Relaxed structures from a DFT study of interstitial F at the 30° Shockley partial in Si (Fd-3m)

They can include metastable forms and reference structures, such as a clean host or a free molecule. Learned potentials proposed many of the starting structures, and made any amorphous part.

The defect in the dipole's cell (FSi576, charge +1), relaxed in r2SCAN:
577
Lattice="20.5541 -18.8822 0.9265 19.5229 18.8822 -0.7957 0 0 15.3992" pbc="T T T"
Si 11.997 9.026 -0.315
Si 27.567 9.827 -0.268
Si 16.501 5.886 -0.151
Si 25.381 6.675 -0.182
Si 25.362 9.023 -0.187
Si 14.238 9.803 -0.196
Si 14.272 12.169 -0.168
Si 21.016 2.742 -0.053
Si 16.549 3.531 -0.088
Si 23.223 3.533 -0.081
Si 23.172 5.885 -0.13
Si 18.726 6.667 -0.125
Si 18.709 9.023 -0.136
Si 20.932 9.807 -0.134
Si 20.942 12.163 -0.102
Si 16.511 12.951 -0.107
Si 23.161 12.95 -0.131
Si 23.195 15.306 -0.063
Si 16.568 15.31 -0.031
Si 18.808 16.108 -0.013
Si 12.378 -0.411 0.139
Si 14.549 0.388 0.065
Si 21.114 0.388 0.053
Si 12.421 -2.778 0.264
Si 25.752 -2.732 0.252
Si 28.079 -6.662 0.412
Si 10.288 -6.034 0.434
Si 10.283 -3.725 0.436
Si 30.346 -5.923 0.547
Si 8.048 -6.724 0.554
Si 5.878 -2.772 0.671
Si 5.951 -0.391 0.849
Si 30.558 -3.603 0.884
Si 32.745 -2.73 0.945
Si 3.787 0.41 0.942
Si 39.552 -0.406 1.07
Si 37.361 0.399 1.125
Si 4.063 2.764 1.164
Si 6.332 3.529 1.244
Si 32.842 -0.368 1.31
Si 6.376 5.893 1.319
Si 33.117 3.61 1.434
Si 33.134 5.949 1.478
Si 8.626 6.644 1.519
Si 30.91 2.874 1.642
Si 28.701 6.718 1.602
Si 28.688 9.057 1.627
Si 10.887 9.808 1.599
Si 9.184 -0.624 1.716
Si 10.948 2.694 1.68
Si 13.137 5.878 1.681
Si 26.506 5.896 1.726
Si 15.362 9.025 1.743
Si 24.254 9.802 1.747
Si 24.348 2.748 1.841
Si 13.172 3.514 1.76
Si 26.548 3.541 1.771
Si 19.842 5.881 1.808
Si 15.368 6.664 1.76
Si 22.059 6.665 1.796
Si 22.039 9.018 1.787
Si 17.593 9.807 1.787
Si 17.614 12.166 1.821
Si 24.255 12.15 1.775
Si 19.842 12.954 1.833
Si 28.853 -0.382 1.92
Si 24.472 0.394 1.928
Si 17.678 2.743 1.859
Si 19.894 3.527 1.862
Si 19.891 15.31 1.907
Si 22.115 16.109 1.885
Si 15.594 -0.4 2.039
Si 22.268 -0.4 1.967
Si 11.244 0.368 2.035
Si 17.798 0.391 1.999
Si 17.963 -16.114 2.097
Si 20.19 -15.319 2.079
Si 20.174 -3.537 2.107
Si 15.722 -2.754 2.125
Si 22.391 -2.752 2.111
Si 20.238 -12.962 2.151
Si 15.822 -12.156 2.204
Si 22.469 -12.18 2.167
Si 15.821 -9.807 2.228
Si 22.484 -9.82 2.196
Si 18.037 -9.026 2.191
Si 24.717 -9.044 2.244
Si 18.013 -6.673 2.177
Si 24.702 -6.683 2.222
Si 13.569 -5.905 2.241
Si 20.23 -5.89 2.167
Si 13.525 -3.552 2.19
Si 26.897 -3.541 2.219
Si 11.387 -9.064 2.346
Si 26.935 -5.9 2.31
Si 9.169 -2.883 2.327
Si 30.903 0.615 2.264
Si 29.202 -9.856 2.406
Si 11.374 -6.726 2.37
Si 29.107 -2.699 2.421
Si 31.483 -6.7 2.514
Si 6.942 -5.954 2.499
Si 6.96 -3.616 2.546
Si 33.729 -5.926 2.688
Si 7.255 0.365 2.698
Si 33.843 -3.568 2.831
Si 36.079 -2.774 2.858
Si 2.717 -0.405 2.861
Si 0.526 0.4 2.915
Si 36.304 -0.414 3.053
Si 34.142 0.392 3.149
Si 7.476 2.705 3.152
Si 34.204 2.772 3.312
Si 32.028 6.718 3.422
Si 9.746 3.431 3.537
Si 29.793 3.717 3.532
Si 9.753 5.822 3.479
Si 29.788 6.026 3.537
Si 11.991 6.635 3.585
Si 12.004 9.012 3.55
Si 27.582 9.812 3.58
Si 14.315 2.735 3.727
Si 27.655 2.768 3.696
Si 16.495 5.882 3.701
Si 23.182 5.884 3.716
Si 18.72 6.665 3.725
Si 25.392 6.675 3.66
Si 18.708 9.022 3.713
Si 25.369 9.026 3.659
Si 14.24 9.8 3.663
Si 20.931 9.808 3.715
Si 14.272 12.166 3.7
Si 20.948 12.165 3.746
Si 23.169 12.954 3.716
Si 27.697 0.397 3.812
Si 21.024 2.743 3.794
Si 16.541 3.525 3.764
Si 23.231 3.531 3.765
Si 16.51 12.948 3.755
Si 23.216 15.311 3.782
Si 18.952 -0.396 3.913
Si 25.523 -0.399 3.896
Si 14.435 0.385 3.945
Si 21.156 0.39 3.889
Si 16.587 15.306 3.854
Si 18.814 16.107 3.858
Si 21.275 -16.114 3.998
Si 16.888 -15.31 4.047
Si 23.518 -15.322 4.022
Si 16.845 -3.539 4.049
Si 19.052 -2.749 4.021
Si 12.223 -0.429 4.045
Si 16.918 -12.955 4.111
Si 23.574 -12.963 4.096
Si 19.138 -12.171 4.085
Si 19.144 -9.815 4.113
Si 21.367 -9.034 4.117
Si 21.346 -6.678 4.101
Si 16.901 -5.892 4.103
Si 23.571 -5.899 4.13
Si 23.517 -3.544 4.058
Si 12.413 -2.774 4.121
Si 25.735 -2.745 4.098
Si 25.817 -12.19 4.161
Si 12.508 -9.832 4.242
Si 25.842 -9.823 4.183
Si 14.712 -9.028 4.163
Si 14.691 -6.679 4.154
Si 28.084 -9.047 4.303
Si 28.093 -6.668 4.259
Si 10.244 -5.913 4.291
Si 10.223 -3.553 4.299
Si 8.045 -6.723 4.405
Si 30.334 -5.857 4.373
Si 30.371 -3.47 4.352
Si 5.918 -2.791 4.514
Si 6.131 -0.429 4.637
Si 32.654 -2.731 4.693
Si 3.923 0.392 4.747
Si 30.94 0.612 4.717
Si 32.993 -0.397 5.039
Si 39.5 -0.406 4.965
Si 37.31 0.401 5.034
Si 4.082 2.756 5.003
Si 6.345 3.518 5.077
Si 6.384 5.886 5.16
Si 33.134 3.617 5.255
Si 33.14 5.954 5.323
Si 30.933 2.868 5.364
Si 8.63 6.642 5.365
Si 10.878 9.831 5.439
Si 10.921 2.679 5.545
Si 13.13 5.861 5.54
Si 28.696 6.726 5.498
Si 28.687 9.062 5.5
Si 13.158 3.495 5.617
Si 26.538 3.55 5.618
Si 26.499 5.903 5.582
Si 15.363 6.654 5.613
Si 22.059 6.666 5.639
Si 15.363 9.015 5.596
Si 22.038 9.018 5.634
Si 17.595 9.8 5.639
Si 24.251 9.803 5.592
Si 24.25 12.149 5.628
Si 28.986 -0.357 5.671
Si 17.681 2.745 5.704
Si 24.341 2.748 5.697
Si 19.895 3.529 5.706
Si 19.844 5.883 5.654
Si 17.62 12.158 5.673
Si 19.848 12.95 5.683
Si 22.133 16.108 5.732
Si 15.627 -0.401 5.842
Si 22.242 -0.401 5.844
Si 17.822 0.393 5.817
Si 24.438 0.394 5.816
Si 19.91 15.307 5.76
Si 20.186 -15.316 5.938
Si 17.958 -16.112 5.959
Si 20.236 -12.959 6.004
Si 15.827 -12.153 6.049
Si 22.466 -12.174 6.02
Si 22.485 -9.815 6.046
Si 18.037 -9.025 6.043
Si 18.01 -6.673 6.031
Si 20.227 -5.891 6.019
Si 13.53 -3.555 6.038
Si 20.167 -3.537 5.959
Si 15.726 -2.754 5.965
Si 22.381 -2.753 5.961
Si 11.087 0.347 5.986
Si 15.822 -9.805 6.079
Si 24.719 -9.036 6.095
Si 24.711 -6.673 6.069
Si 13.575 -5.907 6.083
Si 26.946 -5.881 6.147
Si 26.915 -3.514 6.054
Si 11.387 -9.065 6.171
Si 11.378 -6.729 6.17
Si 29.148 -2.685 6.152
Si 29.203 -9.858 6.254
Si 31.455 -6.669 6.335
Si 9.143 -2.873 6.305
Si 6.937 -5.957 6.353
Si 6.943 -3.621 6.426
Si 33.699 -5.903 6.534
Si 33.746 -3.535 6.634
Si 36.007 -2.764 6.694
Si 2.78 -0.404 6.661
Si 0.589 0.4 6.729
Si 7.089 0.394 6.652
Si 36.16 -0.399 6.941
Si 9.14 -0.621 6.961
Si 33.954 0.426 7.049
Si 7.447 2.723 7.022
Si 34.161 2.788 7.166
Si 9.746 5.827 7.332
Si 32.03 6.721 7.269
Si 9.731 3.439 7.393
Si 29.848 3.555 7.364
Si 29.83 5.915 7.377
Si 11.985 6.643 7.433
Si 11.997 9.022 7.388
Si 27.567 9.829 7.429
Si 27.656 2.779 7.535
Si 25.376 6.684 7.505
Si 25.36 9.03 7.506
Si 14.236 9.806 7.505
Si 14.264 12.173 7.532
Si 27.838 0.432 7.599
Si 14.331 2.734 7.575
Si 21.012 2.743 7.643
Si 16.55 3.529 7.613
Si 23.218 3.536 7.612
Si 16.502 5.885 7.551
Si 23.17 5.888 7.566
Si 18.727 6.665 7.576
Si 18.711 9.021 7.566
Si 20.934 9.806 7.567
Si 20.944 12.162 7.6
Si 23.162 12.949 7.57
Si 16.505 12.951 7.594
Si 23.199 15.305 7.641
Si 25.628 -0.39 7.713
Si 21.107 0.39 7.745
Si 16.564 15.31 7.675
Si 18.806 16.107 7.693
Si 21.29 -16.114 7.842
Si 12.378 -0.411 7.838
Si 18.906 -0.398 7.773
Si 14.55 0.387 7.765
Si 16.864 -15.314 7.901
Si 23.53 -15.323 7.863
Si 23.58 -12.964 7.939
Si 19.131 -12.173 7.937
Si 21.35 -6.676 7.949
Si 16.832 -3.537 7.899
Si 23.519 -3.536 7.9
Si 19.037 -2.75 7.869
Si 25.742 -2.741 7.93
Si 16.909 -12.957 7.963
Si 25.823 -12.195 8.005
Si 19.143 -9.816 7.963
Si 25.843 -9.826 8.029
Si 14.707 -9.031 8.013
Si 21.368 -9.033 7.967
Si 14.68 -6.682 8.007
Si 16.891 -5.891 7.955
Si 23.575 -5.894 7.975
Si 12.421 -2.778 7.964
Si 12.493 -9.815 8.092
Si 28.082 -9.044 8.148
Si 28.087 -6.663 8.1
Si 10.289 -6.033 8.133
Si 10.284 -3.725 8.135
Si 30.337 -3.446 8.126
Si 30.322 -5.839 8.211
Si 8.049 -6.723 8.253
Si 5.881 -2.773 8.374
Si 32.602 -2.714 8.548
Si 5.952 -0.392 8.551
Si 3.788 0.41 8.644
Si 39.552 -0.407 8.773
Si 37.361 0.399 8.828
Si 4.064 2.764 8.864
Si 6.332 3.529 8.944
Si 32.826 -0.371 8.982
Si 6.376 5.893 9.018
Si 33.117 3.615 9.13
Si 33.134 5.953 9.177
Si 8.625 6.644 9.218
Si 30.906 2.891 9.334
Si 28.699 6.727 9.298
Si 28.688 9.063 9.326
Si 10.876 9.833 9.282
Si 9.185 -0.624 9.417
Si 10.949 2.693 9.38
Si 26.527 3.579 9.447
Si 13.137 5.877 9.383
Si 26.496 5.923 9.417
Si 15.361 9.027 9.442
Si 24.255 9.8 9.447
Si 24.339 2.756 9.535
Si 13.173 3.514 9.462
Si 19.843 5.88 9.509
Si 15.368 6.665 9.46
Si 22.059 6.665 9.495
Si 22.04 9.017 9.487
Si 17.592 9.808 9.487
Si 24.257 12.149 9.476
Si 17.611 12.167 9.52
Si 19.84 12.953 9.533
Si 28.826 -0.352 9.602
Si 24.455 0.401 9.61
Si 17.678 2.743 9.56
Si 19.894 3.526 9.561
Si 19.889 15.31 9.61
Si 22.114 16.108 9.588
Si 15.594 -0.401 9.739
Si 22.255 -0.396 9.66
Si 11.245 0.367 9.736
Si 17.798 0.391 9.698
Si 17.964 -16.114 9.798
Si 20.19 -15.319 9.78
Si 20.161 -3.537 9.801
Si 15.723 -2.754 9.825
Si 22.372 -2.749 9.795
Si 20.238 -12.962 9.851
Si 15.823 -12.154 9.903
Si 22.468 -12.179 9.867
Si 15.821 -9.806 9.928
Si 22.483 -9.82 9.895
Si 18.036 -9.025 9.891
Si 24.716 -9.042 9.941
Si 18.012 -6.673 9.877
Si 24.701 -6.68 9.916
Si 13.57 -5.904 9.941
Si 20.229 -5.89 9.865
Si 13.525 -3.551 9.89
Si 26.882 -3.53 9.891
Si 29.098 -2.687 9.933
Si 30.891 0.631 9.931
Si 11.388 -9.061 10.046
Si 26.931 -5.892 9.991
Si 9.171 -2.884 10.028
Si 29.201 -9.856 10.101
Si 11.375 -6.724 10.069
Si 31.454 -6.667 10.167
Si 6.944 -5.956 10.199
Si 6.964 -3.617 10.248
Si 33.701 -5.907 10.373
Si 7.257 0.366 10.398
Si 33.742 -3.543 10.459
Si 36.012 -2.773 10.532
Si 2.716 -0.406 10.562
Si 0.526 0.4 10.616
Si 36.286 -0.417 10.746
Si 34.12 0.386 10.837
Si 7.477 2.706 10.851
Si 34.197 2.768 11.007
Si 32.029 6.723 11.121
Si 9.747 3.432 11.236
Si 29.79 3.734 11.225
Si 9.753 5.824 11.177
Si 29.787 6.039 11.235
Si 11.995 9.028 11.236
Si 11.988 6.647 11.281
Si 27.583 9.812 11.282
Si 27.634 0.489 11.435
Si 14.317 2.735 11.427
Si 27.63 2.835 11.368
Si 16.496 5.882 11.4
Si 23.181 5.886 11.417
Si 18.721 6.664 11.426
Si 25.391 6.678 11.364
Si 18.709 9.022 11.413
Si 25.369 9.027 11.362
Si 14.234 9.81 11.356
Si 20.932 9.807 11.415
Si 14.259 12.179 11.382
Si 20.948 12.164 11.445
Si 16.5 12.953 11.448
Si 23.17 12.952 11.417
Si 21.023 2.744 11.494
Si 16.542 3.524 11.464
Si 23.23 3.533 11.464
Si 16.547 15.313 11.531
Si 23.218 15.309 11.482
Si 18.788 16.107 11.548
Si 18.951 -0.396 11.614
Si 25.495 -0.381 11.582
Si 14.437 0.385 11.647
Si 21.154 0.391 11.589
Si 21.275 -16.115 11.698
Si 16.882 -15.313 11.745
Si 23.517 -15.322 11.722
Si 23.484 -3.543 11.741
Si 19.053 -2.749 11.722
Si 25.689 -2.734 11.749
Si 12.224 -0.429 11.746
Si 16.916 -12.956 11.81
Si 23.573 -12.963 11.795
Si 19.136 -12.172 11.784
Si 19.142 -9.816 11.813
Si 21.366 -9.035 11.816
Si 21.344 -6.679 11.8
Si 16.902 -5.891 11.803
Si 23.57 -5.899 11.825
Si 16.846 -3.539 11.75
Si 12.415 -2.774 11.822
Si 25.816 -12.19 11.86
Si 12.509 -9.829 11.942
Si 25.839 -9.823 11.88
Si 14.714 -9.026 11.863
Si 14.692 -6.677 11.854
Si 28.083 -6.669 11.94
Si 30.358 -3.471 11.866
Si 28.081 -9.048 11.997
Si 10.245 -5.913 11.992
Si 30.318 -5.854 12.047
Si 10.225 -3.553 12
Si 8.047 -6.724 12.106
Si 5.92 -2.791 12.214
Si 6.132 -0.429 12.336
Si 32.62 -2.723 12.38
Si 3.924 0.392 12.446
Si 30.932 0.634 12.375
Si 32.969 -0.396 12.734
Si 39.492 -0.407 12.661
Si 37.299 0.398 12.727
Si 4.083 2.756 12.703
Si 6.346 3.519 12.777
Si 6.385 5.888 12.859
Si 33.132 3.617 12.951
Si 33.14 5.954 13.022
Si 30.928 2.877 13.057
Si 8.631 6.644 13.064
Si 10.874 9.841 13.133
Si 10.921 2.68 13.244
Si 13.128 5.866 13.234
Si 28.697 6.725 13.201
Si 28.688 9.061 13.202
Si 28.905 -0.227 13.266
Si 13.157 3.499 13.315
Si 26.537 3.553 13.326
Si 26.499 5.906 13.289
Si 15.362 6.658 13.309
Si 22.061 6.665 13.342
Si 15.36 9.02 13.289
Si 22.038 9.017 13.335
Si 17.592 9.803 13.335
Si 24.253 9.799 13.297
Si 24.251 12.147 13.329
Si 28.898 -2.546 13.368
Si 17.683 2.745 13.405
Si 24.34 2.753 13.399
Si 19.898 3.528 13.409
Si 19.845 5.882 13.355
Si 17.616 12.162 13.365
Si 19.845 12.952 13.379
Si 19.899 15.309 13.448
Si 22.126 16.108 13.425
Si 15.629 -0.401 13.544
Si 22.239 -0.4 13.546
Si 17.825 0.393 13.52
Si 24.432 0.4 13.517
Si 20.181 -15.318 13.637
Si 17.952 -16.115 13.656
Si 20.234 -12.961 13.703
Si 15.826 -12.153 13.749
Si 22.464 -12.175 13.72
Si 22.482 -9.816 13.746
Si 18.037 -9.025 13.743
Si 18.011 -6.673 13.731
Si 20.228 -5.891 13.719
Si 13.532 -3.555 13.739
Si 20.17 -3.537 13.662
Si 26.809 -3.533 13.716
Si 15.729 -2.754 13.667
Si 22.385 -2.752 13.664
Si 11.087 0.348 13.686
Si 15.822 -9.804 13.778
Si 24.717 -9.039 13.793
Si 24.706 -6.676 13.769
Si 13.575 -5.907 13.784
Si 26.946 -5.896 13.837
Si 29.201 -9.854 13.95
Si 11.388 -9.066 13.872
Si 11.379 -6.729 13.871
Si 31.461 -6.653 14.016
Si 9.143 -2.873 14.005
Si 6.937 -5.958 14.053
Si 6.943 -3.621 14.125
Si 33.705 -5.905 14.233
Si 33.726 -3.541 14.326
Si 35.992 -2.763 14.39
Si 2.778 -0.404 14.358
Si 0.586 0.4 14.424
Si 7.09 0.394 14.351
Si 36.152 -0.399 14.638
Si 9.14 -0.621 14.66
Si 33.942 0.417 14.749
Si 7.447 2.724 14.721
F 29.941 -2.736 14.839
Si 34.153 2.783 14.866
Si 9.746 5.829 15.031
Si 32.03 6.717 14.97
Si 9.731 3.441 15.092
Si 29.853 3.544 15.069
Si 29.831 5.907 15.08
Si 11.985 6.646 15.129
Si 27.665 2.76 15.24
Si 27.84 0.406 15.309
Si 14.33 2.735 15.273
Si 25.624 -0.388 15.415
Si 21.289 -16.114 15.54
Si 18.91 -0.398 15.476
Si 16.859 -15.319 15.6
Si 23.53 -15.323 15.562
Si 23.58 -12.964 15.639
Si 19.13 -12.175 15.636
Si 21.351 -6.676 15.65
Si 16.837 -3.538 15.602
Si 23.528 -3.538 15.607
Si 19.044 -2.75 15.574
Si 16.906 -12.96 15.662
Si 25.824 -12.195 15.705
Si 19.143 -9.817 15.663
Si 25.843 -9.826 15.73
Si 14.707 -9.032 15.714
Si 21.368 -9.033 15.668
Si 14.681 -6.683 15.707
Si 16.891 -5.891 15.655
Si 23.579 -5.895 15.678
Si 12.493 -9.818 15.793
Si 28.083 -9.046 15.848
